Relaxed structures from a DFT study of these cases:
- an O vacancy near the interface of amorphous Al2O3 on amorphous InGaZn4O7
- an O vacancy with added F near the interface of amorphous Al2O3 on amorphous InGaZn4O7

They can include metastable forms and reference structures, such as a clean host or a free molecule. Learned potentials proposed many of the starting structures, and made any amorphous part.

A periodic cell (Al52FGa11In11O154Zn44, charge +1), relaxed in r2SCAN:
273
Lattice="11 0 0 0 11 0 0 0 25.5228" pbc="T T T"
Al 3.613 1.339 0.046
Zn 3.558 4.419 0.055
Zn 0.527 1.28 0.21
O 5.552 3.992 0.199
O 8.517 7.681 0.166
Zn 5.032 8.671 0.349
Al 10.793 4.549 0.384
Zn 2.204 7.002 0.42
Ga 6.638 0.476 0.518
Zn 10.466 7.91 0.459
O 7.021 9.716 0.567
In 7.321 5.81 0.751
O 3.161 8.855 0.795
O 2.939 5.598 1.447
O 5.878 7.258 1.424
Zn 8.624 2.2 1.493
O 3.964 1.859 1.7
O 10.436 1.522 1.85
O 7.791 3.925 1.992
O 6.865 1.329 2.135
O 10.851 4.459 2.145
O 0.842 7.593 2.105
In 7.72 8.442 2.119
In 5.7 3.166 2.295
Zn 4.391 6.521 2.424
O 8.409 6.499 2.534
Zn 1.337 5.708 2.636
Zn 2.365 8.914 2.655
Zn 10.747 10.85 2.822
O 9.541 9.318 2.936
O 1.682 10.689 2.99
Ga 3.053 0.951 3.063
Zn 0.332 2.741 3.197
O 4.873 4.872 3.313
In 8.919 4.797 3.627
Zn 10.55 7.744 3.627
O 6.947 9.585 3.648
O 3.768 7.918 3.652
O 2.171 2.44 3.8
O 4.399 10.984 3.838
Zn 6.301 0.616 3.883
O 5.515 2.516 4.383
O 1.959 5.468 4.469
Zn 5.27 8.939 4.46
Ga 8.633 10.008 4.592
O 10.19 3.351 4.701
In 3.424 3.841 4.695
O 10.273 0.148 4.785
Zn 5.75 5.742 4.828
O 9.963 6.28 4.948
O 0.936 8.38 4.919
Zn 2.611 7.305 5.125
O 7.573 5.007 5.287
O 7.674 0.428 5.365
Zn 0.958 10.313 5.362
O 6.351 7.38 5.567
Zn 4.296 0.507 5.72
In 0.369 4.816 5.748
O 8.948 8.605 5.734
Zn 9.433 1.565 5.921
Ga 8.126 6.857 5.899
O 4.66 4.664 6.099
O 2.449 0.242 6.199
In 6.461 3.235 6.196
O 5.087 9.757 6.213
O 1.852 3.588 6.65
In 10.724 7.935 6.677
O 3.282 7.74 6.865
Zn 6.657 10.804 6.932
O 5.405 1.459 7.035
Zn 1.556 1.663 7.046
O 8.212 2.464 7.148
Zn 5.386 8.164 7.27
O 0.589 6.148 7.423
O 0.756 9.54 7.436
Zn 2.84 9.603 7.436
O 10.728 1.496 7.576
O 8.8 6.923 7.709
Zn 4.695 5.119 7.986
O 6.256 4.031 8.217
Zn 2.366 6.784 8.234
O 6.777 9.593 8.428
Zn 9.726 2.874 8.539
Ga 1.993 3.846 8.519
O 5.62 6.751 8.541
Zn 4.261 1.196 8.584
Zn 0.061 10.873 8.652
Zn 7.02 2.349 8.799
O 2.584 2.129 8.886
Zn 7.302 5.615 8.877
O 3.871 10.31 8.93
Zn 10.258 5.719 8.957
O 3.131 5.132 9.133
In 8.375 8.509 9.197
O 8.803 4.476 9.332
O 0.411 4.011 9.407
O 9.539 10.157 9.692
O 2.335 7.761 9.832
O 5.716 1.391 9.935
O 8.589 2.049 10.07
Zn 5.709 10.226 10.074
O 10.422 7.172 10.229
O 1.182 10.984 10.257
O 7.538 7.06 10.428
Zn 5.532 7.277 10.4
In 2.858 9.616 10.698
Ga 8.574 0.381 10.825
In 2.163 1.708 10.982
Ga 1.067 7.281 11.043
Ga 8.441 3.684 11.106
Zn 3.471 5.116 11.23
O 4.773 8.839 11.244
O 6.616 3.915 11.327
O 7.206 10.33 11.326
Ga 5.426 2.482 11.381
Zn 0.427 4.403 11.373
Zn 10.804 10.009 11.42
O 3.722 3.195 11.512
Zn 8.985 6.946 11.748
O 3.503 0.322 11.809
O 9.624 4.949 11.827
O 4.946 6.142 11.944
O 1.704 5.788 12.029
O 1.199 8.82 12.043
O 9.777 0.429 12.201
O 0.734 2.669 12.155
O 9.411 8.647 12.645
Zn 6.479 5.307 12.76
O 8.46 2.654 12.869
Zn 4.744 7.845 12.982
Zn 7.754 9.582 13.019
O 5.651 1.625 13.112
Ga 10.191 1.997 13.134
Al 4.136 0.538 13.411
O 8.012 6.231 13.6
Zn 0.019 8.586 13.691
Zn 9.678 5.282 13.786
O 3.016 7.536 13.868
Zn 4.312 3.275 14.033
Al 2.008 6.08 14.012
Ga 7.117 2.428 14.1
Zn 1.583 2.689 14.14
O 6.348 8.318 14.1
O 2.723 4.436 14.215
O 0.225 6.668 14.22
O 3.208 1.671 14.284
O 6.184 4.076 14.317
O 4.234 9.985 14.322
O 0.22 1.248 14.41
O 10.524 3.719 14.379
O 7.215 10.636 14.594
O 1.243 9.621 14.836
Al 2.865 8.922 14.934
Al 7.583 7.312 14.959
Al 5.792 9.76 15.24
Al 0.377 0 15.551
O 7.803 1.892 15.748
O 9.054 7.825 15.834
O 9.72 10.423 15.947
Al 8.137 0.185 15.96
Al 5.893 4.772 16.04
O 4.354 5.703 15.998
O 1.83 6.018 15.986
Al 0.188 6.71 16.048
O 4.584 3.253 16.138
Al 10.749 3.764 16.099
Al 2.966 4.439 16.132
O 6.851 6.362 16.231
O 1.489 3.261 16.255
O 5.321 0.163 16.54
O 10.094 5.412 16.561
O 3.193 8.418 16.584
O 6.362 8.901 16.691
O 7.383 4.143 16.969
Al 9.738 8.968 16.961
O 0.909 0.528 17.063
Al 4.825 1.787 17.084
O 0.335 8.188 17.07
O 9.85 2.846 17.236
Al 3.503 6.502 17.389
Al 1.605 2.001 17.526
Al 7.952 2.526 17.515
Al 8.514 5.393 17.486
O 7.736 0.025 17.712
Al 6.412 7.468 17.788
Al 1.929 8.659 17.82
O 3.278 1.545 17.935
O 3.072 4.729 17.922
Al 6.075 10.252 17.96
O 6.154 2.325 18.192
O 5.017 6.568 18.428
O 7.777 6.618 18.556
O 2.422 7.204 18.626
O 9.483 9.439 18.662
O 2.216 10.036 18.844
O 1.083 2.938 18.934
O 8.772 1.909 19.102
Al 10.181 3.083 19.089
O 9.163 4.587 19.056
O 5.986 8.831 19.076
Al 8.935 0.145 19.229
Al 3.321 0.352 19.244
O 5.08 0.134 19.314
Al 2.509 4.18 19.468
Al 5.735 3.094 19.703
O 6.446 4.69 20.034
O 3.937 3.097 20.106
O 1.141 5.293 20.069
Al 8.178 5.639 20.1
Al 5.185 5.931 20.066
Al 10.009 8.505 20.05
O 0.733 8.41 20.166
O 10.678 0.255 20.266
Al 2.027 6.963 20.333
Al 1.185 10.144 20.423
O 9.352 6.988 20.452
O 3.572 5.571 20.644
Al 5.039 8.646 20.563
O 7.757 10.809 20.557
Al 6.1 0.341 20.828
O 2.453 0.418 20.8
O 10.5 3.042 20.957
O 3.315 8.328 20.993
O 5.911 2.064 21.143
O 5.847 7.155 21.187
Al 0.582 4.352 21.412
O 9.517 9.181 21.64
Al 10.742 1.427 21.665
O 5.304 9.992 21.656
Al 4.268 2.616 21.842
O 8.331 5.551 21.977
O 2.187 3.756 22.056
O 1.835 6.629 22.149
Al 9.024 7.308 22.167
Al 8.396 10.473 22.226
O 0.946 10.068 22.379
O 9.241 1.119 22.538
Al 3.279 5.324 22.509
Al 2.35 0.309 22.591
O 3.96 1.146 22.79
O 4.725 4.066 22.827
Al 2.982 8.054 22.763
O 1.068 1.617 22.934
O 6.84 0.315 23.024
O 10.764 4.804 22.95
O 7.627 7.937 22.988
Al 5.976 7.216 23.07
Al 8.98 4.517 23.165
O 4.217 6.801 23.184
O 10.426 7.481 23.27
O 7.603 3.373 23.437
Al 10.607 9.3 23.373
Al 5.074 10.563 23.381
O 3.26 9.827 23.494
Al 7.915 1.627 23.58
Al 0.818 6.364 23.664
Al 1.661 3.236 23.775
O 8.958 9.929 23.899
Al 6.052 4.219 23.995
O 2.246 5.077 24.101
O 5.751 8.856 24.088
O 6.595 5.869 24.205
O 1.929 7.848 24.241
Al 7.696 8.861 24.554
O 3.042 2.754 24.782
F 9.147 4.687 25.046
Al 2.1 9.567 25.006
O 5.041 0.393 25.097
O 0.373 3.127 25.096
O 0.277 9.524 25.101
O 8.016 1.47 25.304
O 0.277 6.138 25.42
O 2.163 0.327 25.458

A periodic cell (Al52FGa11In11O154Zn44, charge +1), relaxed in r2SCAN:
273
Lattice="11 0 0 0 11 0 0 0 25.5228" pbc="T T T"
O 2.179 0.271 0.014
Al 3.616 1.312 0.05
O 8.514 7.731 0.141
O 5.496 3.921 0.154
Zn 0.589 1.316 0.275
Zn 5.068 8.684 0.345
Zn 10.467 7.87 0.376
Ga 6.658 0.52 0.51
Zn 2.197 6.957 0.495
O 7.011 9.747 0.55
Al 0.612 4.612 0.664
In 7.527 5.856 0.672
O 3.187 8.758 0.819
O 2.334 5.147 1.276
Zn 8.658 2.335 1.404
O 5.972 7.242 1.406
O 3.942 1.884 1.694
O 10.435 1.583 1.87
O 7.781 4.049 1.962
O 6.882 1.412 2.108
O 0.901 7.59 2.13
In 7.762 8.501 2.092
In 5.692 3.228 2.243
O 10.922 4.49 2.314
Zn 4.571 6.675 2.529
O 8.657 6.638 2.565
Zn 2.33 8.947 2.671
Zn 10.748 10.912 2.828
Zn 1.344 5.824 2.899
O 9.548 9.399 2.915
O 1.684 10.721 3.003
Ga 3.058 0.977 3.066
O 4.747 4.935 3.231
Zn 0.333 2.744 3.271
In 8.989 4.834 3.6
Zn 10.446 7.734 3.563
O 6.945 9.628 3.608
O 3.757 7.964 3.67
O 4.414 0.032 3.852
Zn 6.298 0.692 3.855
O 2.173 2.43 3.858
O 5.522 2.618 4.334
Zn 5.313 8.974 4.465
O 2.012 5.495 4.632
Ga 8.626 10.052 4.571
In 3.429 3.824 4.726
O 10.268 0.172 4.8
O 10.173 3.339 4.772
Zn 5.731 5.714 4.803
O 0.902 8.377 4.876
O 9.992 6.265 5.019
O 7.565 5.028 5.214
Zn 2.603 7.369 5.176
O 7.66 0.474 5.336
Zn 0.925 10.299 5.371
O 6.309 7.376 5.521
Zn 4.26 0.466 5.746
O 8.922 8.601 5.662
In 0.361 4.789 5.825
Zn 9.441 1.606 5.916
Ga 8.089 6.869 5.869
O 4.678 4.671 6.096
O 2.419 0.205 6.233
In 6.475 3.242 6.184
O 5.134 9.771 6.209
In 10.689 7.899 6.629
O 1.868 3.569 6.683
O 3.272 7.783 6.907
Zn 6.674 10.848 6.926
O 5.379 1.485 7
Zn 1.558 1.65 7.074
O 8.201 2.459 7.159
Zn 5.359 8.194 7.278
O 0.69 9.511 7.432
O 0.582 6.152 7.466
Zn 2.748 9.605 7.514
O 10.724 1.498 7.59
O 8.759 6.944 7.681
Zn 4.712 5.139 7.986
O 6.279 4.06 8.2
Zn 2.356 6.778 8.25
O 6.789 9.643 8.431
Ga 2.017 3.836 8.549
O 5.628 6.778 8.528
Zn 4.274 1.192 8.577
Zn 9.734 2.872 8.554
Zn 0.035 10.865 8.655
Zn 7.024 2.382 8.812
O 2.596 2.117 8.901
Zn 7.33 5.642 8.852
O 3.87 10.311 8.935
Zn 10.281 5.716 8.994
O 3.151 5.136 9.135
In 8.368 8.524 9.179
O 8.817 4.482 9.326
O 0.431 4.003 9.43
O 9.529 10.161 9.711
O 2.337 7.77 9.84
O 5.72 1.406 9.925
O 8.593 2.058 10.077
Zn 5.716 10.235 10.08
O 10.427 7.18 10.243
O 1.184 10.973 10.247
O 7.547 7.072 10.414
Zn 5.54 7.279 10.398
In 2.865 9.616 10.716
Ga 8.572 0.393 10.84
In 2.159 1.7 10.987
Ga 8.444 3.691 11.111
Ga 1.072 7.287 11.055
Zn 3.478 5.115 11.241
O 4.784 8.841 11.245
O 6.618 3.917 11.321
O 7.194 10.36 11.348
Ga 5.426 2.484 11.382
Zn 0.437 4.401 11.396
Zn 10.803 10.008 11.425
O 3.721 3.194 11.509
Zn 8.984 6.957 11.748
O 3.507 0.324 11.813
O 9.629 4.953 11.825
O 4.954 6.145 11.939
O 1.712 5.79 12.031
O 1.203 8.827 12.052
O 9.788 0.44 12.202
O 0.742 2.665 12.166
O 9.411 8.657 12.644
Zn 6.481 5.305 12.761
O 8.458 2.654 12.868
Zn 4.747 7.844 12.983
Zn 7.75 9.581 13.023
O 5.653 1.628 13.111
Ga 10.191 2.004 13.146
Al 4.143 0.535 13.415
O 8.012 6.235 13.591
Zn 0.015 8.589 13.698
Zn 9.677 5.286 13.786
O 3.017 7.533 13.865
Zn 4.316 3.271 14.037
Al 2.01 6.077 14.015
Ga 7.119 2.427 14.101
Zn 1.592 2.677 14.143
O 6.35 8.316 14.097
O 2.726 4.431 14.208
O 0.223 6.668 14.212
O 3.216 1.663 14.292
O 6.188 4.076 14.315
O 4.236 9.978 14.319
O 0.22 1.248 14.418
O 10.517 3.718 14.374
O 7.211 10.634 14.595
O 1.245 9.62 14.837
Al 2.866 8.917 14.934
Al 7.582 7.309 14.958
Al 5.791 9.755 15.243
Al 0.375 10.995 15.554
O 7.804 1.887 15.746
O 9.059 7.817 15.825
O 9.718 10.415 15.943
Al 8.134 0.179 15.961
Al 5.893 4.77 16.04
O 4.351 5.698 15.991
O 1.823 6.008 15.974
Al 0.183 6.706 16.042
O 4.59 3.249 16.136
Al 10.751 3.761 16.094
Al 2.965 4.436 16.127
O 1.491 3.255 16.243
O 6.846 6.36 16.225
O 5.319 0.153 16.537
O 10.095 5.407 16.558
O 3.193 8.408 16.581
O 6.366 8.892 16.689
O 7.385 4.14 16.965
Al 9.737 8.96 16.956
O 0.903 0.523 17.067
Al 4.829 1.78 17.08
O 0.335 8.181 17.065
O 9.851 2.844 17.228
Al 3.51 6.493 17.391
Al 1.608 1.996 17.516
Al 7.954 2.522 17.511
Al 8.522 5.38 17.494
O 7.731 0.012 17.709
Al 6.415 7.458 17.787
Al 1.929 8.646 17.819
O 3.278 1.536 17.923
O 3.07 4.723 17.913
Al 6.071 10.241 17.959
O 6.159 2.317 18.186
O 5.023 6.548 18.423
O 7.779 6.606 18.554
O 2.428 7.194 18.625
O 9.476 9.425 18.655
O 2.22 10.025 18.836
O 1.088 2.934 18.918
O 8.774 1.897 19.09
Al 10.186 3.07 19.079
O 9.166 4.574 19.056
O 5.971 8.818 19.071
Al 8.931 0.134 19.221
Al 3.315 0.347 19.237
O 5.074 0.126 19.308
Al 2.512 4.173 19.463
Al 5.742 3.081 19.701
O 6.451 4.677 20.032
Al 10.005 8.494 20.043
O 3.943 3.086 20.091
O 1.14 5.284 20.06
Al 8.181 5.623 20.107
Al 5.187 5.915 20.063
O 0.729 8.397 20.148
O 10.671 0.236 20.255
Al 2.021 6.952 20.332
O 9.35 6.979 20.448
Al 1.181 10.13 20.409
O 7.749 10.796 20.546
O 3.568 5.561 20.632
Al 5.027 8.63 20.562
Al 6.092 0.327 20.822
O 2.435 0.418 20.785
O 10.512 3.019 20.932
O 3.302 8.319 20.998
O 5.912 2.05 21.137
O 5.843 7.142 21.18
Al 0.581 4.334 21.399
Al 10.736 1.413 21.649
O 9.517 9.173 21.632
O 5.303 9.973 21.652
Al 4.261 2.603 21.832
O 2.193 3.726 22.03
O 8.338 5.545 21.98
O 1.825 6.613 22.151
Al 9.02 7.294 22.163
Al 8.399 10.471 22.211
O 0.953 10.044 22.36
O 9.23 1.116 22.513
Al 3.277 5.308 22.494
Al 2.346 0.288 22.576
O 3.969 1.105 22.75
O 4.72 4.06 22.806
Al 2.967 8.03 22.77
O 1.05 1.592 22.939
O 10.782 4.767 22.938
O 6.84 0.3 23.022
O 7.621 7.931 22.981
Al 5.967 7.203 23.065
Al 8.984 4.531 23.202
O 4.21 6.786 23.168
O 10.427 7.471 23.262
O 7.574 3.367 23.39
Al 10.61 9.291 23.354
Al 5.068 10.561 23.372
Al 7.904 1.637 23.547
O 3.248 9.812 23.51
Al 1.657 3.201 23.748
Al 0.797 6.325 23.667
O 8.966 9.932 23.884
Al 6.051 4.219 23.974
O 2.248 5.037 24.086
O 5.748 8.853 24.079
O 6.538 5.879 24.22
O 1.954 7.797 24.274
Al 7.678 8.892 24.521
O 3.062 2.672 24.694
F 9.005 4.826 24.933
Al 2.109 9.52 25.02
O 5.048 0.382 25.101
O 0.288 9.491 25.081
O 0.506 3.166 25.201
O 8.034 1.497 25.277
O 0.239 6.13 25.409
Zn 3.585 4.341 25.514

A periodic cell (Al52FGa11In11O154Zn44, charge +1), relaxed in r2SCAN:
273
Lattice="11 0 0 0 11 0 0 0 25.5228" pbc="T T T"
Al 3.638 1.325 0.042
Zn 3.692 4.414 0.013
O 5.687 3.952 0.15
Zn 0.562 1.306 0.248
O 8.55 7.661 0.155
Zn 5.073 8.627 0.349
Al 10.783 4.528 0.421
Zn 2.23 6.971 0.403
Zn 10.496 7.874 0.425
Ga 6.639 0.435 0.546
O 7.021 9.673 0.574
In 7.412 5.749 0.72
O 3.196 8.847 0.773
O 3.018 5.577 1.405
O 5.941 7.201 1.408
Zn 8.618 2.215 1.519
O 3.975 1.847 1.698
O 10.441 1.517 1.859
O 7.763 3.869 2.147
O 0.899 7.559 2.086
In 7.752 8.394 2.116
O 6.858 1.287 2.155
O 10.937 4.437 2.187
In 5.715 3.137 2.318
Zn 4.446 6.496 2.413
O 8.509 6.47 2.517
Zn 1.424 5.67 2.621
Zn 2.398 8.893 2.635
Zn 10.756 10.835 2.816
O 9.568 9.289 2.944
O 1.698 10.668 2.974
Ga 3.07 0.931 3.064
Zn 0.355 2.73 3.215
O 4.888 4.847 3.326
Zn 10.585 7.697 3.585
O 3.801 7.893 3.636
O 6.975 9.54 3.647
In 8.945 4.783 3.666
O 2.191 2.408 3.82
O 4.413 10.949 3.829
Zn 6.316 0.571 3.888
O 5.475 2.481 4.419
O 2.001 5.449 4.475
Zn 5.288 8.922 4.46
Ga 8.656 9.979 4.592
O 10.216 3.334 4.734
In 3.454 3.809 4.708
O 10.291 0.13 4.785
Zn 5.764 5.729 4.836
O 0.963 8.365 4.893
O 9.992 6.281 4.973
Zn 2.641 7.289 5.113
O 7.589 5.007 5.318
Zn 0.991 10.3 5.334
O 7.688 0.404 5.359
O 6.359 7.37 5.575
Zn 4.322 0.518 5.706
In 0.404 4.809 5.75
O 8.95 8.601 5.774
Zn 9.449 1.554 5.915
Ga 8.133 6.85 5.923
O 4.679 4.655 6.113
O 2.471 0.241 6.189
In 6.468 3.226 6.205
O 5.087 9.75 6.212
In 10.755 7.921 6.645
O 1.875 3.575 6.661
O 3.295 7.724 6.863
Zn 6.67 10.788 6.927
Zn 1.563 1.651 7.037
O 5.426 1.444 7.053
O 8.219 2.442 7.147
Zn 5.392 8.151 7.268
O 0.606 6.141 7.431
O 0.782 9.523 7.425
Zn 2.869 9.598 7.41
O 10.74 1.484 7.58
O 8.798 6.896 7.729
Zn 4.71 5.11 7.996
O 6.27 4.019 8.232
Zn 2.377 6.783 8.241
O 6.784 9.585 8.43
Zn 9.73 2.862 8.534
Ga 2.006 3.835 8.527
O 5.63 6.745 8.547
Zn 4.263 1.18 8.583
Zn 0.073 10.849 8.638
Zn 7.021 2.325 8.795
O 2.596 2.12 8.902
Zn 7.319 5.607 8.873
O 3.879 10.294 8.928
Zn 10.272 5.712 8.957
O 3.143 5.122 9.142
In 8.381 8.496 9.183
O 8.819 4.463 9.334
O 0.425 4.002 9.418
O 9.55 10.14 9.692
O 5.712 1.383 9.941
O 2.357 7.737 9.855
O 8.593 2.036 10.068
Zn 5.716 10.218 10.072
O 10.437 7.159 10.241
O 1.186 10.97 10.251
O 7.547 7.057 10.432
Zn 5.542 7.276 10.403
In 2.863 9.608 10.691
Ga 8.585 0.368 10.818
In 2.159 1.7 10.983
Ga 8.446 3.676 11.099
Ga 1.078 7.27 11.059
Zn 3.475 5.119 11.219
O 4.779 8.837 11.25
O 6.622 3.908 11.33
O 7.213 10.326 11.323
Ga 5.427 2.48 11.378
Zn 0.432 4.393 11.38
Zn 10.813 9.996 11.412
O 3.726 3.198 11.553
Zn 8.995 6.943 11.744
O 3.493 0.315 11.811
O 9.627 4.94 11.83
O 4.946 6.14 11.947
O 1.709 5.777 12.048
O 1.204 8.814 12.054
O 9.782 0.412 12.202
O 0.732 2.654 12.161
O 9.41 8.635 12.666
Zn 6.485 5.306 12.752
O 8.457 2.642 12.864
Zn 4.739 7.842 12.98
Zn 7.758 9.582 13.013
O 5.64 1.616 13.109
Ga 10.186 1.982 13.131
Al 4.124 0.539 13.41
O 8.015 6.224 13.601
Zn 0.025 8.595 13.701
Zn 9.689 5.285 13.782
O 3.014 7.533 13.881
Zn 4.279 3.284 13.993
Al 2.004 6.078 14.021
Ga 7.1 2.427 14.08
O 6.343 8.317 14.102
Zn 1.564 2.679 14.155
O 2.684 4.425 14.247
O 0.231 6.671 14.235
O 3.192 1.667 14.287
O 6.158 4.071 14.304
O 4.229 9.986 14.323
O 0.196 1.251 14.437
O 10.528 3.713 14.37
O 7.21 10.64 14.586
Al 7.588 7.316 14.947
Al 2.863 8.926 14.937
O 1.244 9.633 14.858
Al 5.79 9.766 15.231
Al 0.368 0.006 15.579
O 7.786 1.895 15.725
Al 8.139 0.193 15.944
O 9.047 7.816 15.855
O 9.71 10.411 15.948
Al 5.868 4.764 16.022
O 4.34 5.7 15.994
O 1.832 6.029 16.02
O 4.549 3.252 16.126
Al 10.719 3.749 16.091
Al 2.95 4.422 16.149
Al 0.18 6.707 16.061
O 6.857 6.354 16.218
O 1.45 3.268 16.321
O 5.292 0.168 16.545
O 10.07 5.403 16.53
O 3.188 8.421 16.589
O 6.385 8.93 16.683
O 7.353 4.136 16.957
Al 9.727 8.968 16.979
O 0.857 0.546 17.105
Al 4.775 1.791 17.075
O 0.324 8.189 17.084
O 9.807 2.827 17.221
Al 8.462 5.431 17.41
Al 3.473 6.513 17.366
Al 7.902 2.508 17.494
Al 1.54 2.016 17.606
O 7.737 0.085 17.708
Al 6.392 7.499 17.768
Al 1.92 8.666 17.825
O 3.074 4.721 17.936
O 3.234 1.568 17.959
Al 6.077 10.283 17.958
O 6.122 2.321 18.166
O 4.999 6.596 18.403
O 7.773 6.662 18.512
O 2.409 7.207 18.628
O 9.483 9.476 18.677
O 2.217 10.045 18.843
Al 10.111 3.122 19.038
O 9.162 4.637 19.009
O 8.729 1.958 19.138
O 0.966 2.914 19.05
O 5.981 8.851 19.059
Al 8.935 0.183 19.236
Al 3.328 0.356 19.249
O 5.085 0.152 19.322
Al 2.592 4.241 19.523
Al 5.743 3.094 19.683
O 6.446 4.7 19.962
Al 8.161 5.696 20.022
Al 5.197 5.943 20.028
O 3.957 3.09 20.106
O 1.161 5.299 20.062
Al 9.995 8.549 20.085
O 0.727 8.435 20.172
O 10.693 0.331 20.251
Al 2.017 7.002 20.335
Al 1.184 10.173 20.423
O 9.308 7.043 20.453
O 3.598 5.558 20.626
Al 5.05 8.648 20.553
O 7.766 10.819 20.559
Al 6.11 0.35 20.844
O 2.465 0.428 20.798
O 3.325 8.327 20.982
O 5.944 2.079 21.127
O 10.295 3.152 21.182
O 5.869 7.151 21.155
Al 0.678 4.356 21.417
Al 10.76 1.402 21.707
O 9.571 9.252 21.655
O 5.324 9.981 21.653
Al 4.307 2.622 21.848
O 8.364 5.44 21.846
O 2.256 3.742 22.036
O 1.863 6.618 22.136
Al 9.043 7.16 22.202
Al 8.391 10.456 22.234
O 0.945 10.122 22.371
Al 9.191 4.086 22.482
Al 3.338 5.328 22.512
Al 2.375 0.32 22.59
O 9.27 1.091 22.573
O 3.995 1.137 22.772
O 4.806 4.071 22.809
Al 3.002 8.049 22.758
O 1.102 1.659 22.91
O 10.824 4.82 22.922
O 6.849 0.316 23.013
O 7.671 7.899 22.959
Al 6.006 7.204 23.053
O 4.246 6.809 23.156
O 10.457 7.474 23.238
O 7.754 3.325 23.328
Al 10.598 9.3 23.344
Al 5.093 10.546 23.384
O 3.273 9.82 23.477
Al 7.947 1.585 23.625
Al 0.831 6.343 23.656
Al 1.716 3.255 23.799
Al 6.204 4.214 23.928
O 8.944 9.92 23.911
O 2.307 5.069 24.081
O 5.787 8.836 24.069
O 6.612 5.882 24.176
O 1.953 7.832 24.23
Al 7.712 8.82 24.551
O 3.117 2.75 24.76
Al 2.112 9.553 24.997
O 5.054 0.362 25.097
O 0.442 3.137 25.109
O 0.29 9.501 25.072
O 7.996 1.462 25.34
O 2.174 0.328 25.428
F 9.108 4.54 25.45
O 0.3 6.103 25.403
